Relaxed structures from a DFT study of an O vacancy near the interface of amorphous HfO2 on amorphous InGa3Zn2O8

They can include metastable forms and reference structures, such as a clean host or a free molecule. Learned potentials proposed many of the starting structures, and made any amorphous part.

A reaction's end (Ga30H2Hf40In10O159Zn20, charge +2), relaxed in HSE06:
261
Lattice="11 0 0 0 11 0 0 0 25.96" pbc="T T T"
Ga 0.859 4.834 0.198
O 0.633 1.326 0.389
Ga 1.805 9.348 0.567
O 4.517 5.734 0.719
O 4.289 10.979 0.652
O 0.528 8.046 0.82
O 10.269 5.828 0.945
O 3.45 8.455 0.904
Zn 4.76 1.88 1.004
In 9.739 2.431 1.101
O 7.71 9.96 1.298
Zn 7.285 0.844 1.704
O 1.827 5.5 1.672
O 7.18 5.851 1.71
Zn 7.077 7.962 1.782
In 9.776 9.809 1.839
O 1.02 10.356 1.947
Ga 1.393 1.283 2.143
O 6.222 2.609 2.14
Zn 5.712 4.569 2.106
Ga 4.491 9.77 2.092
O 3.143 2.016 2.182
Ga 0.507 6.765 2.268
O 9.027 7.785 2.337
O 0.583 3.022 2.383
In 3.458 6.762 2.447
O 9.332 0.857 2.469
O 8.897 3.719 2.547
Ga 8.892 5.604 2.535
Zn 2.617 3.831 2.704
O 5.209 8.072 2.854
O 5.761 0.044 2.975
O 1.714 7.85 3.141
O 4.217 4.911 3.368
O 10.587 5.785 3.546
O 3.329 10.164 3.467
Zn 7.557 2.855 3.623
Zn 4.037 1.001 3.704
Ga 1.502 9.653 3.73
Ga 0.15 4.059 3.877
O 10.271 9.643 3.989
O 1.154 0.751 4.077
O 8.18 6.055 4.293
In 10.066 0.785 4.501
In 9.025 7.962 4.487
Ga 6.725 10.646 4.464
O 1.881 4.256 4.569
Ga 5.421 7.88 4.705
O 7.072 8.884 4.681
O 7.999 0.968 4.931
O 3.453 6.898 4.878
O 10.232 2.952 5.023
O 6.6 3.57 5.086
Ga 3.437 5.057 5.152
O 3.674 1.969 5.265
Ga 7.197 5.202 5.538
O 1.593 9.304 5.584
O 5.877 6.441 5.71
O 5.845 0.235 5.971
In 1.884 1.295 6
Zn 5.053 2.921 6.141
Ga 2.734 8.022 6.114
O 4.542 8.697 6.334
O 9.696 7.911 6.452
O 10.775 0.332 6.559
Ga 7.409 1.119 6.743
Zn 10.984 9.331 6.66
Ga 10.412 3.399 6.786
O 4.054 4.535 6.831
Ga 4.693 10.39 7.091
O 1.017 2.655 7.316
O 10.496 5.145 7.276
O 7.908 5.197 7.268
O 2.995 0.053 7.379
Zn 5.622 7.235 7.404
O 6.282 2.334 7.566
O 9.051 2.333 7.561
Ga 9.095 6.612 7.597
O 2.014 7.419 7.694
O 8.255 10.775 7.775
Ga 9.868 0.65 8.178
Zn 0.91 5.882 8.215
O 7.367 7.643 8.231
O 5.719 10.396 8.61
In 7.664 3.62 8.652
Ga 4.195 4.684 8.748
O 0.376 9.81 8.664
Ga 7.414 9.419 8.812
O 4.51 6.657 8.887
Ga 2.152 10.379 8.872
Zn 1.715 2.68 9.032
Zn 5.434 1.572 9.166
O 3.716 2.915 9.179
O 10.162 6.893 9.204
Ga 2.809 7.405 9.429
O 3.396 9.194 9.53
O 5.995 4.64 9.577
O 2.317 5.491 9.592
O 1.904 0.802 9.984
O 9.871 0.991 10.013
Ga 10.691 8.659 9.973
O 7.149 2.084 10.076
O 8.925 9.326 10.096
In 6.294 6.651 10.183
O 8.846 4.18 10.446
O 6.386 8.838 10.446
O 1.302 7.835 10.626
Ga 4.832 9.918 10.562
O 0.992 3.225 10.736
Ga 9.508 5.888 10.665
O 4.802 0.736 10.761
Ga 8.29 0.991 10.995
Zn 0.421 0.415 11.11
In 3.286 2.016 11.192
O 8.115 6.882 11.208
Ga 1.768 4.847 11.345
Zn 7.195 3.508 11.513
Ga 7.895 8.86 11.615
O 3.422 4.026 11.742
O 10.916 5.432 11.757
O 5.016 6.648 11.842
O 0.025 9.543 11.905
In 10.232 3.181 12.047
O 7.674 10.735 12.178
O 4.438 9.384 12.271
O 8.351 2.154 12.497
Ga 4.67 5.037 12.523
Ga 1.106 8.046 12.517
O 10.937 1.277 12.791
O 2.757 0.989 12.91
O 6.194 4.128 12.946
O 2.046 6.334 12.863
Zn 5.561 8.076 13.098
O 1.184 3.703 13.35
O 7.441 8.357 13.298
Zn 3.444 10.283 13.512
Zn 10.37 10.436 13.466
O 10.574 7.446 13.76
O 9.666 4.287 13.909
Hf 0.259 5.502 13.899
O 2.127 8.627 14.04
Hf 7.394 0.768 14.061
Hf 1.472 1.918 14.099
O 4.311 5.232 14.397
Zn 8.71 7.546 14.373
O 5.727 2.035 14.697
Hf 3.176 6.901 14.703
O 8.92 10.646 14.71
O 4.902 7.937 14.933
Hf 5.826 4.037 15.014
O 0.575 10.849 15.083
O 6.138 10.618 15.27
O 8.433 2.07 15.352
O 1.627 5.685 15.4
O 3.389 10.574 15.448
O 2.92 2.348 15.517
O 7.444 4.997 15.594
H 10.756 7.833 15.573
O 0.213 2.284 15.704
H 10.191 5.824 15.72
Hf 9.226 3.887 15.87
Hf 9.922 0.778 16.113
Hf 4.644 1.015 16.112
O 7.992 7.874 16.117
Hf 1.774 9.549 16.074
Hf 6.128 8.826 16.4
O 10.983 8.037 16.507
O 2.719 7.668 16.595
O 5.458 3.896 17.003
O 0.025 4.152 17.093
Hf 1.816 2.951 17.155
Hf 0.868 6.143 17.237
O 5.505 7.12 17.518
O 10.062 10.316 17.503
O 5.951 1.165 17.618
O 8.51 4.265 17.721
Hf 6.873 5.55 17.799
Hf 9.033 8.471 17.797
O 9.534 1.825 17.859
O 3.508 1.887 17.898
O 4.904 9.638 17.857
O 7.423 9.616 17.926
O 2.151 10.131 17.852
O 2.25 4.798 18.036
Hf 3.724 8.003 18.448
O 1.034 1.715 18.503
O 8.229 6.805 18.692
Hf 5.283 2.813 18.815
Hf 10.088 3.622 18.948
O 10.777 5.721 18.944
O 1.667 7.425 18.921
Hf 10.108 0.4 19.236
Hf 2.692 0.478 19.325
Hf 6.419 10.933 19.256
O 6.111 4.701 19.416
O 10.18 8.37 19.499
O 3.845 6.402 19.706
O 6.923 2.042 19.801
O 4.636 0.894 19.974
Hf 1.807 5.57 20.015
O 3.258 9.361 20.057
O 0.802 10.741 20.147
O 8.396 10.759 20.082
O 0.777 3.841 20.311
O 8.878 4.484 20.282
O 9.906 2.042 20.45
O 4.212 3.418 20.454
Hf 9.475 6.467 20.47
Hf 0.976 8.739 20.52
O 6.158 9.744 20.942
O 2.367 1.587 21.112
Hf 4.757 5.293 21.233
Hf 7.587 3.24 21.296
O 0.448 6.753 21.265
O 8.081 7.677 21.308
Hf 0.566 2.247 21.574
O 2.678 5.565 21.803
Hf 8.13 9.612 21.809
Hf 4.375 9.028 21.876
O 10.315 9.443 21.909
Hf 4.203 1.996 22.034
O 6.654 4.897 21.985
O 5.307 7.171 22.008
O 2.291 8.416 22.135
O 6.221 2.13 22.5
O 9.155 5.715 22.464
O 4.219 10.946 22.515
O 8.694 2.813 22.923
O 4.26 3.958 22.921
Hf 7.252 6.677 22.955
O 0.472 3.457 23.133
Hf 1.641 6.758 23.122
O 0.449 0.914 23.238
O 7.221 8.699 23.475
O 8.709 10.728 23.474
Hf 10.689 10.123 23.744
Hf 9.652 4.37 23.878
O 3.164 1.696 24.01
O 0.336 8.181 23.968
O 4.283 8.909 24.005
Hf 7.09 2.199 24.418
O 3.111 6.36 24.423
O 0.313 5.774 24.516
O 5.801 5.964 24.459
Hf 3.924 10.843 24.562
O 6.08 0.297 24.672
Hf 1.271 2.174 24.688
O 8.486 6.558 24.721
Hf 4.145 4.483 24.813
O 8.022 3.927 25.041
O 1.922 10.274 24.96
Hf 7.513 9.953 25.144
O 5.413 2.992 25.408
Hf 10.191 7.343 25.407
Hf 4.648 7.454 25.369
O 10.668 3.483 25.529
O 2.328 3.814 25.472
O 9.616 9.398 25.497
Zn 7.211 5.481 25.811
O 8.209 1.285 25.873
O 6.302 8.386 25.954

A reaction's end (Ga30H2Hf40In10O159Zn20, charge +2), relaxed in HSE06:
261
Lattice="11 0 0 0 11 0 0 0 25.96" pbc="T T T"
Ga 0.846 4.834 0.176
O 0.624 1.339 0.395
Ga 1.792 9.362 0.56
O 4.505 5.737 0.723
O 4.297 10.989 0.65
O 0.466 8.103 0.844
O 10.264 5.835 0.926
O 3.428 8.461 0.903
Zn 4.77 1.889 0.991
In 9.744 2.442 1.095
O 7.716 9.974 1.267
O 1.819 5.523 1.644
Zn 7.293 0.853 1.677
O 7.179 5.855 1.688
Zn 7.075 7.973 1.755
In 9.784 9.81 1.811
O 1.039 10.38 1.944
Ga 1.404 1.302 2.134
O 6.223 2.622 2.133
Zn 5.709 4.58 2.08
Ga 4.497 9.778 2.084
O 3.153 2.035 2.173
Ga 0.507 6.782 2.252
O 9.009 7.794 2.323
O 0.595 3.046 2.372
In 3.458 6.773 2.443
O 9.336 0.86 2.455
O 8.905 3.734 2.538
Ga 8.889 5.621 2.518
Zn 2.619 3.853 2.688
O 5.218 8.084 2.839
O 5.775 0.055 2.968
O 1.716 7.857 3.136
O 4.224 4.924 3.36
O 10.585 5.807 3.531
O 3.341 10.175 3.465
Zn 7.557 2.875 3.607
Zn 4.057 1.016 3.685
Ga 1.507 9.663 3.711
Ga 0.157 4.083 3.864
O 10.287 9.651 3.967
O 1.158 0.77 4.06
O 8.178 6.071 4.274
In 10.077 0.799 4.48
In 9.038 7.974 4.467
Ga 6.744 10.663 4.454
O 1.888 4.294 4.556
Ga 5.442 7.892 4.688
O 7.087 8.9 4.676
O 8.021 0.979 4.926
O 3.477 6.921 4.866
O 10.25 2.97 5.012
O 6.615 3.579 5.085
Ga 3.454 5.075 5.139
O 3.689 1.974 5.254
Ga 7.208 5.217 5.524
O 1.608 9.338 5.572
O 5.891 6.46 5.706
O 5.875 0.256 5.967
In 1.901 1.271 5.971
Zn 5.073 2.916 6.135
Ga 2.768 8.066 6.087
O 4.573 8.725 6.322
O 9.722 7.923 6.429
O 10.793 0.344 6.553
Ga 7.439 1.135 6.739
Zn 10.994 9.351 6.65
Ga 10.449 3.419 6.771
O 4.071 4.541 6.815
Ga 4.739 10.41 7.095
O 7.931 5.228 7.246
O 1.052 2.652 7.282
O 10.529 5.163 7.27
O 3.029 0.052 7.364
Zn 5.676 7.285 7.391
O 9.082 2.362 7.546
O 6.309 2.342 7.567
Ga 9.115 6.637 7.58
O 2.059 7.465 7.676
O 8.29 10.811 7.793
Zn 0.96 5.926 8.149
Ga 9.898 0.7 8.171
O 7.406 7.685 8.238
In 7.673 3.642 8.627
O 5.752 10.42 8.621
Ga 4.259 4.709 8.717
O 0.407 9.817 8.667
Ga 7.44 9.459 8.837
Ga 2.197 10.36 8.848
Zn 1.897 2.628 8.922
O 4.565 6.698 8.871
Zn 5.474 1.587 9.204
O 3.823 2.931 9.187
O 10.195 6.931 9.178
Ga 2.865 7.43 9.403
O 2.4 5.5 9.515
O 6.028 4.677 9.56
O 3.441 9.21 9.562
O 1.964 0.787 9.95
O 9.931 1.08 10.015
Ga 10.714 8.662 9.97
O 7.173 2.118 10.104
O 8.943 9.375 10.118
In 6.328 6.678 10.179
O 8.89 4.211 10.321
O 6.418 8.864 10.482
Ga 9.553 5.898 10.618
O 1.347 7.794 10.592
Ga 4.856 9.934 10.627
O 1.232 3.198 10.657
O 4.822 0.749 10.798
Zn 0.496 0.291 11.043
Ga 8.331 1.048 11.026
In 3.287 2.014 11.233
Ga 1.885 4.899 11.239
O 8.161 6.878 11.187
Zn 7.287 3.574 11.544
O 10.956 5.27 11.644
Ga 7.942 8.854 11.636
In 10.416 3.026 11.675
O 3.445 4.017 11.816
O 0.038 9.518 11.827
O 5.096 6.635 11.872
O 7.681 10.808 12.211
O 4.496 9.397 12.342
O 8.568 2.32 12.415
Ga 1.118 8.023 12.476
Ga 4.726 5.03 12.558
O 10.95 1.131 12.692
O 2.121 6.279 12.786
O 2.748 0.969 12.94
O 6.229 4.09 13.008
Zn 5.645 8.074 13.132
O 7.551 8.325 13.323
O 0.81 3.542 13.371
O 10.601 7.37 13.422
Zn 10.27 10.364 13.398
Zn 3.421 10.234 13.576
Hf 0.33 5.478 13.76
O 2.098 8.587 14.036
Hf 7.281 0.684 14.116
Hf 1.347 1.745 14.117
Zn 8.779 7.242 14.327
O 4.265 5.204 14.415
O 9.561 5.184 14.589
O 5.609 1.965 14.712
Hf 3.174 6.912 14.71
O 8.873 10.625 14.7
O 4.912 7.896 14.938
O 0.528 10.863 15.046
Hf 5.71 3.959 15.082
O 8.328 2.052 15.313
O 6.089 10.544 15.262
O 1.516 5.751 15.364
O 2.805 2.326 15.493
O 3.278 10.504 15.496
O 0.074 2.291 15.695
O 7.287 4.896 15.763
Hf 9.127 3.809 15.984
Hf 9.848 0.753 16.093
Hf 4.498 0.954 16.124
O 7.999 7.803 16.067
Hf 1.551 9.439 16.136
Hf 6.182 8.758 16.409
H 9.666 6.26 16.529
O 2.714 7.623 16.62
O 0.023 8.014 16.637
O 10.972 4.221 17.049
Hf 1.749 2.979 17.133
O 5.296 3.853 17.054
H 9.541 6.008 17.234
Hf 0.894 6.257 17.272
O 5.501 7.088 17.529
O 10.13 10.306 17.466
O 5.871 1.125 17.585
Hf 9.129 8.407 17.71
O 9.463 1.819 17.825
O 8.485 4.22 17.808
Hf 6.819 5.515 17.845
O 7.504 9.619 17.838
O 3.419 1.83 17.869
O 4.961 9.594 17.91
O 2.115 10.085 17.854
O 2.234 4.773 18.041
O 0.948 1.779 18.505
Hf 3.729 7.996 18.465
O 8.211 6.78 18.692
Hf 5.214 2.749 18.825
Hf 10.134 3.611 18.976
O 10.809 5.698 18.987
O 1.688 7.412 18.968
Hf 10.059 0.393 19.204
Hf 6.393 10.872 19.186
Hf 2.652 0.449 19.315
O 6.123 4.612 19.469
O 10.162 8.339 19.497
O 3.865 6.381 19.698
O 6.885 1.998 19.771
O 4.595 0.873 19.943
Hf 1.811 5.537 20.026
O 3.238 9.368 20.058
O 0.75 10.746 20.134
O 8.367 10.736 20.052
O 8.92 4.468 20.325
O 9.889 2.022 20.428
O 0.785 3.815 20.357
O 4.15 3.407 20.456
Hf 9.463 6.468 20.483
Hf 0.948 8.735 20.525
O 6.127 9.72 20.893
O 2.351 1.533 21.112
Hf 7.537 3.237 21.238
Hf 4.751 5.279 21.245
O 0.437 6.747 21.282
O 8.057 7.669 21.311
Hf 0.55 2.18 21.561
O 2.68 5.577 21.812
Hf 8.089 9.607 21.78
Hf 4.364 9.026 21.875
O 10.29 9.419 21.9
Hf 4.182 1.986 22.032
O 6.649 4.902 21.994
O 5.279 7.162 22.008
O 2.274 8.427 22.131
O 6.199 2.137 22.477
O 9.14 5.751 22.516
O 4.237 10.943 22.517
O 8.677 2.791 22.861
O 4.248 3.952 22.923
Hf 7.224 6.69 22.968
O 0.485 3.414 23.113
Hf 1.629 6.768 23.12
O 0.431 0.893 23.243
O 7.124 8.734 23.429
O 8.681 10.717 23.445
Hf 10.657 10.111 23.729
Hf 9.678 4.311 23.803
O 3.163 1.691 23.999
O 0.347 8.193 23.985
O 4.246 8.906 24.004
Hf 7.086 2.221 24.391
O 3.085 6.353 24.436
O 0.285 5.771 24.493
O 5.774 5.97 24.46
Hf 3.929 10.842 24.562
O 6.085 0.317 24.673
Hf 1.272 2.156 24.685
Hf 4.133 4.486 24.81
O 8.401 6.738 24.761
O 8.02 3.982 24.953
O 1.927 10.304 24.968
Hf 7.493 9.939 25.113
O 5.418 3.008 25.401
Hf 10.173 7.342 25.396
Hf 4.62 7.456 25.369
O 10.658 3.481 25.503
O 2.316 3.805 25.466
O 9.602 9.419 25.471
Zn 7.225 5.505 25.787
O 8.212 1.351 25.862
O 6.254 8.418 25.954
